Relaxed structures: I4/mmm WSi2(001) on I4/mmm MoSi2(001)

5 cells of WSi2(001) on 5 of MoSi2(001), with [1-20] along [120]; the film is strained by −0.2% and −0.2% in the plane and +0.2% along its normal. The learned potential PET-MAD placed the film on the substrate, for up to three pairs of terminations. DFT then relaxed up to 6 Å on each side of the interface, with the rest of the substrate held and the rest of the film rigid, and the same atoms of each slab alone.

The interface (15 Mo, 60 Si and 15 W atoms), relaxed in r2SCAN+rVV10:
90
Lattice="3.1979 6.3958 0 -6.3958 3.1979 0 0 0 35.84" pbc="T T F"
Si -1.597 1.596 6.843
Si -4.794 4.794 6.843
Si -1.597 4.794 6.843
Si 1.601 4.794 6.843
Si -1.596 7.992 6.843
Mo -3.198 3.196 8.082
Mo 0 3.196 8.082
Mo -3.198 6.394 8.082
Mo 0 6.394 8.082
Mo 3.198 6.394 8.082
Si -1.599 1.598 9.338
Si -4.796 4.795 9.338
Si -1.599 4.795 9.338
Si 1.599 4.795 9.338
Si -1.598 7.993 9.338
Si 0 0 10.642
Si -3.198 3.198 10.642
Si 0 3.198 10.642
Si -3.198 6.396 10.642
Si 0 6.396 10.642
Mo -1.599 1.599 11.913
Mo -4.797 4.797 11.913
Mo -1.599 4.797 11.913
Mo 1.599 4.797 11.913
Mo -1.599 7.995 11.913
Si -3.196 3.211 13.203
Si 0 3.198 13.223
Si -3.201 6.383 13.203
Si 0.013 6.394 13.203
Si 3.185 6.398 13.203
Si -1.599 7.995 14.447
Si -1.567 1.63 14.546
Si -4.828 4.83 14.546
Si -1.568 4.765 14.546
Si 1.566 4.766 14.546
Mo -0.023 0.044 15.806
Mo -3.155 3.221 15.806
Mo -3.242 6.373 15.807
Mo 0.022 6.353 15.806
Mo 0 3.199 15.871
Si -1.599 7.995 16.785
Si -1.839 1.559 17.141
Si -4.756 4.558 17.141
Si 1.837 4.838 17.14
Si -1.64 5.036 17.14
Si -0.215 0.801 18.649
Si -2.399 3.413 18.649
Si 0.213 5.597 18.649
Si -4 6.183 18.649
Si -1.6 7.996 18.983
W -0.001 3.199 19.94
W -2.509 1.28 19.987
W -4.478 3.889 19.987
W 2.507 5.118 19.987
W -1.921 5.707 19.987
Si -0.311 0.994 21.252
Si -2.207 3.509 21.252
Si 0.309 5.404 21.252
Si -4.191 6.087 21.252
Si -1.6 7.996 21.331
Si -0.001 3.199 22.566
Si -4.471 3.847 22.587
Si 2.549 5.125 22.587
Si -1.927 5.749 22.587
Si 0.646 7.669 22.587
W -0.321 0.961 23.875
W -2.24 3.519 23.875
W 0.319 5.438 23.875
W -4.158 6.077 23.875
W -1.6 7.996 23.875
Si -2.559 1.279 25.166
Si -0.001 3.197 25.166
Si -4.478 3.837 25.166
Si 2.558 5.116 25.166
Si -1.919 5.756 25.166
Si -0.317 0.959 26.473
Si -2.236 3.517 26.473
Si 0.322 5.436 26.473
Si -4.155 6.076 26.473
Si -1.597 7.994 26.473
W -2.557 1.281 27.723
W 0.002 3.2 27.723
W -4.476 3.839 27.723
W -1.917 5.758 27.723
W -3.836 8.316 27.723
Si -0.316 0.96 29.005
Si -2.235 3.518 29.005
Si 0.324 5.437 29.005
Si -4.154 6.077 29.005
Si -1.595 7.996 29.005

The strained slab of I4/mmm WSi2(001) alone (30 Si and 15 W atoms), relaxed in r2SCAN+rVV10:
45
Lattice="3.1979 6.3958 0 -6.3958 3.1979 0 0 0 24" pbc="T T F"
Si -0.325 0.965 6.897
Si -2.243 3.523 6.897
Si 0.315 5.442 6.897
Si -4.162 6.082 6.897
Si -1.604 8 6.897
W -2.563 1.285 8.117
W -0.005 3.204 8.117
W -4.482 3.843 8.117
W 2.553 5.122 8.117
W -1.924 5.762 8.117
Si -0.325 0.965 9.404
Si -2.243 3.523 9.404
Si 0.315 5.442 9.404
Si -4.162 6.082 9.404
Si -1.604 8 9.404
Si -2.563 1.285 10.71
Si -0.005 3.204 10.71
Si -4.482 3.843 10.71
Si 2.554 5.122 10.71
Si -1.923 5.762 10.71
W -0.324 0.965 11.999
W -2.243 3.523 11.999
W 0.315 5.442 11.999
W -4.162 6.082 11.999
W -1.603 8.001 11.999
Si -2.562 1.283 13.291
Si -0.004 3.202 13.291
Si -4.481 3.842 13.291
Si 2.554 5.121 13.291
Si -1.923 5.76 13.291
Si -0.321 0.964 14.597
Si -2.24 3.522 14.597
Si 0.319 5.441 14.597
Si -4.158 6.08 14.597
Si -1.6 7.999 14.597
W -2.56 1.285 15.847
W -0.002 3.204 15.847
W -4.479 3.844 15.847
W 2.556 5.123 15.847
W -1.921 5.762 15.847
Si -0.32 0.965 17.13
Si -2.238 3.523 17.13
Si 0.32 5.442 17.13
Si -4.157 6.081 17.13
Si -1.599 8 17.13
